Relaxed structures from a DFT study of EtOH adsorbed on hydroxylated wurtzite ZnO(0001), with 5.6 bridging OH per nm²

They can include metastable forms and reference structures, such as a clean host or a free molecule. Learned potentials proposed many of the starting structures, and made any amorphous part.

A slab (C2H18O55Zn48), relaxed in r2SCAN+rVV10 with the first 54 atoms held:
123
Lattice="11.174 0 0 -5.587 9.677 0 0 0 33" pbc="T T F"
H 0.863 1.576 5
H 6.45 1.576 5
H 0.863 4.802 5
H 6.45 4.801 5
H 0.863 8.027 5
H 6.45 8.027 5
O 0.86 1.577 5.964
O 6.447 1.577 5.964
O 3.672 3.197 5.997
O 9.259 3.197 5.997
O 0.86 4.803 5.964
O 6.447 4.803 5.964
O -1.915 6.423 5.997
O 3.672 6.423 5.997
O 0.86 8.028 5.964
O 6.447 8.029 5.964
O -1.915 9.648 5.997
O 3.672 9.649 5.997
Zn 4.475 1.585 6.592
Zn 10.062 1.585 6.592
Zn 1.898 3.19 6.626
Zn 7.486 3.19 6.626
Zn -1.112 4.81 6.592
Zn 4.475 4.81 6.592
Zn -3.688 6.416 6.626
Zn 1.899 6.416 6.626
Zn -1.112 8.036 6.592
Zn 4.475 8.036 6.592
Zn -3.688 9.642 6.626
Zn 1.898 9.642 6.626
O 4.606 1.587 8.586
O 10.193 1.587 8.586
O 1.752 3.179 8.559
O 7.339 3.179 8.559
O -0.981 4.812 8.586
O 4.606 4.812 8.586
O 1.752 6.405 8.559
O 7.339 6.405 8.559
O -0.981 8.038 8.586
O 4.606 8.038 8.586
O -3.836 9.63 8.559
O 1.752 9.63 8.559
Zn 3.638 3.2 9.166
Zn 9.225 3.2 9.166
Zn -1.949 6.425 9.166
Zn 3.638 6.425 9.166
Zn -1.949 9.651 9.166
Zn 3.638 9.651 9.166
Zn 0.864 1.565 9.272
Zn 6.451 1.565 9.272
Zn 0.864 4.791 9.272
Zn 6.451 4.79 9.272
Zn 0.864 8.016 9.272
Zn 6.451 8.016 9.272
O 9.164 0.018 11.13
O 3.604 3.225 11.132
O 9.209 3.176 11.132
O -2.008 6.427 11.106
O 3.576 6.444 11.135
O -2.005 9.662 11.123
O 6.456 1.57 11.22
O 0.902 4.813 11.23
O 6.471 4.76 11.234
O 0.885 8.005 11.22
O 6.461 7.992 11.233
O 0.882 1.557 11.256
Zn 4.552 1.595 11.694
Zn -1.027 4.82 11.655
Zn 4.558 4.848 11.706
Zn -1.028 8.035 11.666
Zn 4.531 8.071 11.674
Zn 10.147 1.581 11.797
Zn 7.408 3.146 11.934
Zn 1.794 3.193 11.905
Zn 7.382 6.372 11.92
Zn -3.801 9.596 11.925
Zn 1.759 9.626 11.934
Zn 1.784 6.424 11.999
O 4.489 1.643 13.623
O -1.053 4.889 13.559
O 4.549 4.943 13.647
O -1.104 8.066 13.567
O 4.507 8.188 13.589
O 10.189 1.605 13.763
O 7.469 3.1 13.93
O 1.828 3.199 13.928
O 7.368 6.303 13.933
O 1.693 9.621 13.903
O 1.785 6.421 14.027
O -3.81 9.519 13.962
Zn 3.746 3.298 14.305
Zn -1.87 9.665 14.317
Zn 9.159 0.03 14.38
Zn 0.86 1.548 14.401
Zn -1.794 3.286 14.409
Zn 6.346 4.68 14.441
Zn -1.891 6.459 14.371
Zn 3.721 6.561 14.401
Zn 6.272 7.887 14.417
Zn 0.696 4.798 14.474
Zn 6.254 1.565 14.561
Zn 0.59 8.031 14.623
O 5.253 0.061 15.687
O 5.352 3.312 15.654
O -0.619 6.817 15.844
O 5.167 6.873 15.807
O -0.48 3.855 15.857
O 4.014 9.607 16.312
H 10.725 0.643 16.421
O 0.503 1.205 16.386
H -0.111 3.124 16.37
H -0.446 6.044 16.394
H 4.823 7.531 16.427
H 3.141 1.806 16.569
H 5.265 3.465 16.598
H -0.481 9.576 16.622
H -3.723 9.351 16.746
H 8.92 0.262 16.903
C 1.478 0.588 17.223
C 2.608 1.556 17.492
H 2.224 2.479 17.931
H 0.994 0.289 18.159
H 3.336 1.118 18.18

A slab (C2H18O55Zn48), relaxed in r2SCAN+rVV10 with the first 54 atoms held:
123
Lattice="11.174 0 0 -5.587 9.677 0 0 0 33" pbc="T T F"
H 0.863 1.576 5
H 6.45 1.576 5
H 0.863 4.802 5
H 6.45 4.801 5
H 0.863 8.027 5
H 6.45 8.027 5
O 0.86 1.577 5.964
O 6.447 1.577 5.964
O 3.672 3.197 5.997
O 9.259 3.197 5.997
O 0.86 4.803 5.964
O 6.447 4.803 5.964
O -1.915 6.423 5.997
O 3.672 6.423 5.997
O 0.86 8.028 5.964
O 6.447 8.029 5.964
O -1.915 9.648 5.997
O 3.672 9.649 5.997
Zn 4.475 1.585 6.592
Zn 10.062 1.585 6.592
Zn 1.898 3.19 6.626
Zn 7.486 3.19 6.626
Zn -1.112 4.81 6.592
Zn 4.475 4.81 6.592
Zn -3.688 6.416 6.626
Zn 1.899 6.416 6.626
Zn -1.112 8.036 6.592
Zn 4.475 8.036 6.592
Zn -3.688 9.642 6.626
Zn 1.898 9.642 6.626
O 4.606 1.587 8.586
O 10.193 1.587 8.586
O 1.752 3.179 8.559
O 7.339 3.179 8.559
O -0.981 4.812 8.586
O 4.606 4.812 8.586
O 1.752 6.405 8.559
O 7.339 6.405 8.559
O -0.981 8.038 8.586
O 4.606 8.038 8.586
O -3.836 9.63 8.559
O 1.752 9.63 8.559
Zn 3.638 3.2 9.166
Zn 9.225 3.2 9.166
Zn -1.949 6.425 9.166
Zn 3.638 6.425 9.166
Zn -1.949 9.651 9.166
Zn 3.638 9.651 9.166
Zn 0.864 1.565 9.272
Zn 6.451 1.565 9.272
Zn 0.864 4.791 9.272
Zn 6.451 4.79 9.272
Zn 0.864 8.016 9.272
Zn 6.451 8.016 9.272
O 9.199 0.023 11.132
O 3.596 3.213 11.124
O 3.616 6.424 11.126
O -1.994 9.64 11.121
O 0.911 1.573 11.246
O 6.431 1.565 11.2
O 9.22 3.153 11.151
O 6.445 4.771 11.234
O 0.872 4.85 11.229
O -1.979 6.409 11.154
O 0.848 8.042 11.218
O 6.476 7.973 11.217
Zn 4.53 1.585 11.726
Zn -1.033 4.786 11.72
Zn 4.555 8.062 11.658
Zn 10.2 1.57 11.822
Zn 4.537 4.804 11.774
Zn -1.048 8.052 11.765
Zn 7.377 3.144 11.871
Zn 1.796 3.233 11.899
Zn 7.379 6.361 11.922
Zn 1.813 6.471 11.901
Zn -3.792 9.589 11.907
Zn 1.78 9.65 11.892
O 4.482 1.609 13.637
O 4.543 8.152 13.57
O -1.056 4.729 13.68
O 4.477 4.836 13.718
O -1.137 8.072 13.706
O -0.834 1.574 13.807
O 7.389 3.077 13.841
O 1.768 9.671 13.843
O 1.748 3.379 13.88
O 1.859 6.583 13.89
O -3.842 9.456 13.881
O 7.384 6.241 13.951
Zn 9.265 3.122 14.339
Zn -1.86 6.392 14.326
Zn 1.033 1.576 14.408
Zn 6.294 4.633 14.432
Zn 0.776 5.005 14.353
Zn 3.767 6.531 14.364
Zn 6.307 7.869 14.403
Zn 3.654 9.675 14.363
Zn 3.646 0.059 14.528
Zn 6.252 1.54 14.514
Zn 3.654 3.157 14.531
Zn 0.673 8.111 14.54
O 2.595 1.584 15.718
O 5.407 3.275 15.714
O -0.202 6.342 15.654
O -0.159 9.651 15.733
O 5.195 6.873 15.809
O 9.441 0.209 16.308
O 9.452 2.696 16.336
H 8.047 4.982 16.332
H 9.486 1.626 16.366
H 4.884 7.529 16.445
H -0.251 6.25 16.609
H 5.35 0.026 16.689
H 2.476 1.559 16.671
H 5.332 3.428 16.659
H 3.063 9.592 16.77
H 7.498 2.63 17.022
C 8.46 3.088 17.285
C 8.323 4.59 17.318
H -1.913 5.058 17.618
H 7.54 4.896 18.015
H 8.758 2.712 18.271

A slab (C2H18O55Zn48), relaxed in r2SCAN+rVV10 with the first 54 atoms held:
123
Lattice="11.174 0 0 -5.587 9.677 0 0 0 33" pbc="T T F"
H 0.863 1.576 5
H 6.45 1.576 5
H 0.863 4.802 5
H 6.45 4.801 5
H 0.863 8.027 5
H 6.45 8.027 5
O 0.86 1.577 5.964
O 6.447 1.577 5.964
O 3.672 3.197 5.997
O 9.259 3.197 5.997
O 0.86 4.803 5.964
O 6.447 4.803 5.964
O -1.915 6.423 5.997
O 3.672 6.423 5.997
O 0.86 8.028 5.964
O 6.447 8.029 5.964
O -1.915 9.648 5.997
O 3.672 9.649 5.997
Zn 4.475 1.585 6.592
Zn 10.062 1.585 6.592
Zn 1.898 3.19 6.626
Zn 7.486 3.19 6.626
Zn -1.112 4.81 6.592
Zn 4.475 4.81 6.592
Zn -3.688 6.416 6.626
Zn 1.899 6.416 6.626
Zn -1.112 8.036 6.592
Zn 4.475 8.036 6.592
Zn -3.688 9.642 6.626
Zn 1.898 9.642 6.626
O 4.606 1.587 8.586
O 10.193 1.587 8.586
O 1.752 3.179 8.559
O 7.339 3.179 8.559
O -0.981 4.812 8.586
O 4.606 4.812 8.586
O 1.752 6.405 8.559
O 7.339 6.405 8.559
O -0.981 8.038 8.586
O 4.606 8.038 8.586
O -3.836 9.63 8.559
O 1.752 9.63 8.559
Zn 3.638 3.2 9.166
Zn 9.225 3.2 9.166
Zn -1.949 6.425 9.166
Zn 3.638 6.425 9.166
Zn -1.949 9.651 9.166
Zn 3.638 9.651 9.166
Zn 0.864 1.565 9.272
Zn 6.451 1.565 9.272
Zn 0.864 4.791 9.272
Zn 6.451 4.79 9.272
Zn 0.864 8.016 9.272
Zn 6.451 8.016 9.272
O 3.587 3.185 11.128
O 9.181 3.156 11.137
O -2 6.393 11.138
O 3.592 6.418 11.108
O -2.012 9.621 11.135
O 3.602 9.671 11.131
O 6.445 1.563 11.219
O 0.878 4.827 11.235
O 6.472 4.826 11.215
O 6.491 8.018 11.223
O 0.88 8.063 11.224
O 0.888 1.577 11.256
Zn 4.568 8.04 11.648
Zn 4.539 1.56 11.691
Zn -1.044 4.778 11.695
Zn 4.562 4.808 11.669
Zn -1.034 8.01 11.69
Zn 10.157 1.571 11.79
Zn 1.785 3.212 11.926
Zn 7.342 3.191 11.887
Zn 1.797 6.459 11.9
Zn 7.372 6.417 11.992
Zn -3.812 9.62 11.968
Zn 1.805 9.662 11.957
O 4.535 8.011 13.545
O 4.469 1.526 13.624
O -1.041 4.686 13.637
O 4.521 4.794 13.586
O -1.045 7.947 13.623
O 10.195 1.575 13.752
O 7.289 3.183 13.852
O 1.82 6.526 13.9
O 7.417 0.019 13.952
O 1.797 3.299 13.955
O 7.402 6.399 13.997
O -3.803 9.602 13.997
Zn 9.163 3.137 14.284
Zn 3.74 3.189 14.303
Zn 3.728 6.422 14.297
Zn -1.881 9.557 14.326
Zn 0.75 4.937 14.394
Zn -1.857 6.327 14.354
Zn 3.744 9.585 14.414
Zn 0.855 1.605 14.489
Zn 6.243 1.572 14.536
Zn 0.709 8.089 14.531
Zn 6.255 4.789 14.574
Zn 6.194 7.988 14.638
O 5.345 3.145 15.673
O -0.257 6.233 15.687
O 5.223 6.299 15.681
O -0.299 9.558 15.685
O 4.969 9.12 15.911
H 10.891 0.267 16.299
O -1.772 3.204 16.32
O 0.375 2.037 16.372
H -0.833 2.679 16.438
H 3.071 1.815 16.56
H 5.17 3.17 16.617
H -0.419 5.975 16.599
H 5.106 6.59 16.589
H -0.396 9.466 16.636
H 8.73 2.703 16.791
H 2.594 3.504 16.843
C 2.584 2.495 17.268
C 1.162 2.045 17.537
H 1.184 1.04 17.989
H 3.18 2.501 18.186
H 0.7 2.714 18.279

A slab (C2H18O55Zn48), relaxed in r2SCAN+rVV10 with the first 54 atoms held:
123
Lattice="11.174 0 0 -5.587 9.677 0 0 0 33" pbc="T T F"
H 0.863 1.576 5
H 6.45 1.576 5
H 0.863 4.802 5
H 6.45 4.801 5
H 0.863 8.027 5
H 6.45 8.027 5
O 0.86 1.577 5.964
O 6.447 1.577 5.964
O 3.672 3.197 5.997
O 9.259 3.197 5.997
O 0.86 4.803 5.964
O 6.447 4.803 5.964
O -1.915 6.423 5.997
O 3.672 6.423 5.997
O 0.86 8.028 5.964
O 6.447 8.029 5.964
O -1.915 9.648 5.997
O 3.672 9.649 5.997
Zn 4.475 1.585 6.592
Zn 10.062 1.585 6.592
Zn 1.898 3.19 6.626
Zn 7.486 3.19 6.626
Zn -1.112 4.81 6.592
Zn 4.475 4.81 6.592
Zn -3.688 6.416 6.626
Zn 1.899 6.416 6.626
Zn -1.112 8.036 6.592
Zn 4.475 8.036 6.592
Zn -3.688 9.642 6.626
Zn 1.898 9.642 6.626
O 4.606 1.587 8.586
O 10.193 1.587 8.586
O 1.752 3.179 8.559
O 7.339 3.179 8.559
O -0.981 4.812 8.586
O 4.606 4.812 8.586
O 1.752 6.405 8.559
O 7.339 6.405 8.559
O -0.981 8.038 8.586
O 4.606 8.038 8.586
O -3.836 9.63 8.559
O 1.752 9.63 8.559
Zn 3.638 3.2 9.166
Zn 9.225 3.2 9.166
Zn -1.949 6.425 9.166
Zn 3.638 6.425 9.166
Zn -1.949 9.651 9.166
Zn 3.638 9.651 9.166
Zn 0.864 1.565 9.272
Zn 6.451 1.565 9.272
Zn 0.864 4.791 9.272
Zn 6.451 4.79 9.272
Zn 0.864 8.016 9.272
Zn 6.451 8.016 9.272
O 9.165 3.145 11.127
O 3.588 3.18 11.126
O -2.005 6.395 11.129
O 3.583 6.413 11.114
O -2 9.611 11.136
O 3.618 9.669 11.129
O 6.448 1.581 11.22
O 0.876 4.835 11.23
O 6.474 4.818 11.221
O 6.485 8.012 11.223
O 0.884 8.066 11.233
O 0.888 1.578 11.259
Zn 4.543 1.557 11.691
Zn -1.056 4.769 11.671
Zn 4.563 4.804 11.669
Zn -1.033 7.995 11.701
Zn 4.565 8.031 11.659
Zn 10.151 1.583 11.792
Zn 7.406 0.006 11.927
Zn 1.783 3.224 11.914
Zn 7.352 3.196 11.929
Zn 1.791 6.455 11.916
Zn -3.805 9.612 11.948
Zn 7.375 6.412 11.993
O 4.471 1.507 13.623
O -1.071 4.652 13.584
O 4.505 4.777 13.586
O -1.03 7.905 13.64
O 4.518 7.99 13.559
O 10.194 1.578 13.754
O 7.45 0.064 13.921
O 7.294 3.191 13.905
O 1.783 3.31 13.941
O 1.785 6.526 13.941
O 7.398 6.4 13.991
O -3.788 9.589 13.977
Zn 3.717 3.167 14.303
Zn 3.709 6.4 14.309
Zn -1.867 9.528 14.319
Zn 0.867 1.595 14.385
Zn 9.178 3.14 14.394
Zn 0.685 4.941 14.416
Zn -1.86 6.286 14.387
Zn 0.756 8.16 14.429
Zn 3.77 9.59 14.416
Zn 6.236 1.584 14.555
Zn 6.239 4.785 14.577
Zn 6.203 7.962 14.625
O 5.248 3.103 15.694
O 5.218 6.257 15.68
O -0.252 9.526 15.661
O -0.435 5.964 15.806
O 5.017 9.101 15.894
H 10.976 0.195 16.342
O -1.528 3.272 16.326
O 0.562 2.004 16.371
H 2.346 4.124 16.41
H -0.807 5.275 16.379
H -0.363 2.584 16.461
H 5.1 3.122 16.643
H 5.126 6.517 16.6
H -0.325 9.357 16.604
H 8.976 2.918 16.917
H 2.451 1.723 17.075
C 1.568 2.321 17.328
C 1.922 3.795 17.364
H 1.046 4.41 17.575
H 2.666 3.986 18.142
H 1.228 1.995 18.318

A slab (C2H18O55Zn48), relaxed in r2SCAN+rVV10 with the first 54 atoms held:
123
Lattice="11.174 0 0 -5.587 9.677 0 0 0 33" pbc="T T F"
H 0.863 1.576 5
H 6.45 1.576 5
H 0.863 4.802 5
H 6.45 4.801 5
H 0.863 8.027 5
H 6.45 8.027 5
O 0.86 1.577 5.964
O 6.447 1.577 5.964
O 3.672 3.197 5.997
O 9.259 3.197 5.997
O 0.86 4.803 5.964
O 6.447 4.803 5.964
O -1.915 6.423 5.997
O 3.672 6.423 5.997
O 0.86 8.028 5.964
O 6.447 8.029 5.964
O -1.915 9.648 5.997
O 3.672 9.649 5.997
Zn 4.475 1.585 6.592
Zn 10.062 1.585 6.592
Zn 1.898 3.19 6.626
Zn 7.486 3.19 6.626
Zn -1.112 4.81 6.592
Zn 4.475 4.81 6.592
Zn -3.688 6.416 6.626
Zn 1.899 6.416 6.626
Zn -1.112 8.036 6.592
Zn 4.475 8.036 6.592
Zn -3.688 9.642 6.626
Zn 1.898 9.642 6.626
O 4.606 1.587 8.586
O 10.193 1.587 8.586
O 1.752 3.179 8.559
O 7.339 3.179 8.559
O -0.981 4.812 8.586
O 4.606 4.812 8.586
O 1.752 6.405 8.559
O 7.339 6.405 8.559
O -0.981 8.038 8.586
O 4.606 8.038 8.586
O -3.836 9.63 8.559
O 1.752 9.63 8.559
Zn 3.638 3.2 9.166
Zn 9.225 3.2 9.166
Zn -1.949 6.425 9.166
Zn 3.638 6.425 9.166
Zn -1.949 9.651 9.166
Zn 3.638 9.651 9.166
Zn 0.864 1.565 9.272
Zn 6.451 1.565 9.272
Zn 0.864 4.791 9.272
Zn 6.451 4.79 9.272
Zn 0.864 8.016 9.272
Zn 6.451 8.016 9.272
O 3.592 3.184 11.144
O 9.159 3.219 11.117
O -1.975 6.447 11.122
O 3.578 6.432 11.136
O -1.988 9.654 11.117
O 3.594 9.663 11.124
O 0.888 1.58 11.23
O 6.453 1.56 11.242
O 0.902 4.8 11.229
O 6.461 4.771 11.224
O 0.885 8.023 11.238
O 6.46 7.985 11.223
Zn 10.137 1.611 11.661
Zn -1.019 4.819 11.666
Zn 4.548 4.814 11.683
Zn 4.545 8.046 11.685
Zn -1.024 8.062 11.733
Zn 4.546 1.57 11.757
Zn 7.395 6.367 11.898
Zn -3.794 9.612 11.881
Zn 1.788 3.194 11.957
Zn 7.366 3.164 11.958
Zn 1.776 6.415 11.979
Zn 1.792 9.634 11.958
O 10.128 1.694 13.584
O -1.037 4.863 13.579
O 4.512 4.854 13.613
O 4.541 8.107 13.628
O 4.478 1.567 13.698
O -1.067 8.118 13.661
O -3.844 9.546 13.846
O 7.429 6.304 13.899
O 1.865 9.638 13.947
O 7.376 3.148 13.959
O 1.778 3.182 13.995
O 1.794 6.416 13.991
Zn 9.374 0.069 14.32
Zn 3.714 3.233 14.337
Zn -1.841 6.464 14.312
Zn 3.712 6.48 14.327
Zn 0.741 1.532 14.376
Zn -1.885 3.278 14.35
Zn 6.344 7.891 14.365
Zn -1.946 9.65 14.516
Zn 6.279 1.543 14.563
Zn 0.649 4.805 14.603
Zn 6.263 4.765 14.552
Zn 0.696 8.064 14.587
O 5.442 0.019 15.746
O 5.282 3.304 15.721
O -0.322 6.484 15.727
O 5.332 6.531 15.655
O 10.949 0.369 15.816
O -0.494 3.418 15.831
H -4.15 9.611 16.221
H -0.532 1.049 16.43
O -3.2 9.402 16.431
H -0.763 3.912 16.611
H 5.259 6.732 16.592
H 5.436 0.068 16.704
H 5.168 3.482 16.658
H -0.485 6.6 16.667
H 3.475 2.106 16.979
H 1.745 2.19 17.351
C 2.658 0.268 17.722
C 2.704 1.781 17.683
H -1.97 9.528 18.04
H -3.691 9.591 18.427
H 2.932 2.194 18.668

A slab (C2H18O55Zn48), relaxed in r2SCAN+rVV10 with the first 54 atoms held:
123
Lattice="11.174 0 0 -5.587 9.677 0 0 0 33" pbc="T T F"
H 0.863 1.576 5
H 6.45 1.576 5
H 0.863 4.802 5
H 6.45 4.801 5
H 0.863 8.027 5
H 6.45 8.027 5
O 0.86 1.577 5.964
O 6.447 1.577 5.964
O 3.672 3.197 5.997
O 9.259 3.197 5.997
O 0.86 4.803 5.964
O 6.447 4.803 5.964
O -1.915 6.423 5.997
O 3.672 6.423 5.997
O 0.86 8.028 5.964
O 6.447 8.029 5.964
O -1.915 9.648 5.997
O 3.672 9.649 5.997
Zn 4.475 1.585 6.592
Zn 10.062 1.585 6.592
Zn 1.898 3.19 6.626
Zn 7.486 3.19 6.626
Zn -1.112 4.81 6.592
Zn 4.475 4.81 6.592
Zn -3.688 6.416 6.626
Zn 1.899 6.416 6.626
Zn -1.112 8.036 6.592
Zn 4.475 8.036 6.592
Zn -3.688 9.642 6.626
Zn 1.898 9.642 6.626
O 4.606 1.587 8.586
O 10.193 1.587 8.586
O 1.752 3.179 8.559
O 7.339 3.179 8.559
O -0.981 4.812 8.586
O 4.606 4.812 8.586
O 1.752 6.405 8.559
O 7.339 6.405 8.559
O -0.981 8.038 8.586
O 4.606 8.038 8.586
O -3.836 9.63 8.559
O 1.752 9.63 8.559
Zn 3.638 3.2 9.166
Zn 9.225 3.2 9.166
Zn -1.949 6.425 9.166
Zn 3.638 6.425 9.166
Zn -1.949 9.651 9.166
Zn 3.638 9.651 9.166
Zn 0.864 1.565 9.272
Zn 6.451 1.565 9.272
Zn 0.864 4.791 9.272
Zn 6.451 4.79 9.272
Zn 0.864 8.016 9.272
Zn 6.451 8.016 9.272
O 9.171 0.011 11.132
O 3.585 3.225 11.137
O 9.211 3.166 11.124
O -2.007 6.422 11.116
O 3.58 6.439 11.134
O -2.002 9.657 11.125
O 6.442 1.568 11.216
O 0.895 4.81 11.221
O 6.471 4.763 11.241
O 0.878 8.002 11.217
O 6.467 7.998 11.236
O 0.893 1.573 11.25
Zn 4.537 1.601 11.697
Zn -1.022 4.806 11.665
Zn 4.55 4.836 11.702
Zn -1.032 8.035 11.675
Zn 4.537 8.063 11.669
Zn 10.165 1.582 11.792
Zn 7.414 3.136 11.912
Zn 7.38 6.378 11.918
Zn -3.803 9.619 11.928
Zn 1.757 9.626 11.908
Zn 1.778 3.21 11.96
Zn 1.776 6.41 11.989
O 4.471 1.646 13.627
O -1.078 4.842 13.563
O -1.092 8.057 13.59
O 4.526 8.153 13.593
O 10.207 1.578 13.747
O 4.565 4.921 13.652
O 7.465 3.07 13.904
O -3.8 9.534 13.949
O 1.703 9.629 13.877
O 1.8 3.25 13.97
O 7.365 6.311 13.964
O 1.799 6.429 13.986
Zn 9.17 0.035 14.317
Zn 3.713 3.295 14.328
Zn -1.873 6.433 14.317
Zn -1.875 9.665 14.327
Zn -1.804 3.234 14.43
Zn 6.371 4.64 14.373
Zn 3.708 6.535 14.351
Zn 6.295 7.923 14.397
Zn 0.865 1.577 14.5
Zn 6.242 1.558 14.548
Zn 0.612 4.855 14.64
Zn 0.644 8.05 14.585
O 5.267 0.045 15.682
O 5.356 3.322 15.657
O -0.364 6.572 15.683
O 5.049 7.063 15.849
O -0.559 3.717 15.895
O 3.976 9.505 16.296
H 10.409 0.401 16.424
O 0.53 1.2 16.39
H -0.19 2.946 16.359
H 4.309 8.577 16.356
H 3.166 1.903 16.542
H 5.344 6.455 16.533
H 5.152 0.034 16.635
H 5.305 3.324 16.617
H -0.454 6.331 16.609
H -3.628 9.421 16.781
C 1.525 0.664 17.219
C 2.643 1.661 17.475
H 2.235 2.587 17.887
H 1.077 0.367 18.179
H 3.383 1.262 18.176
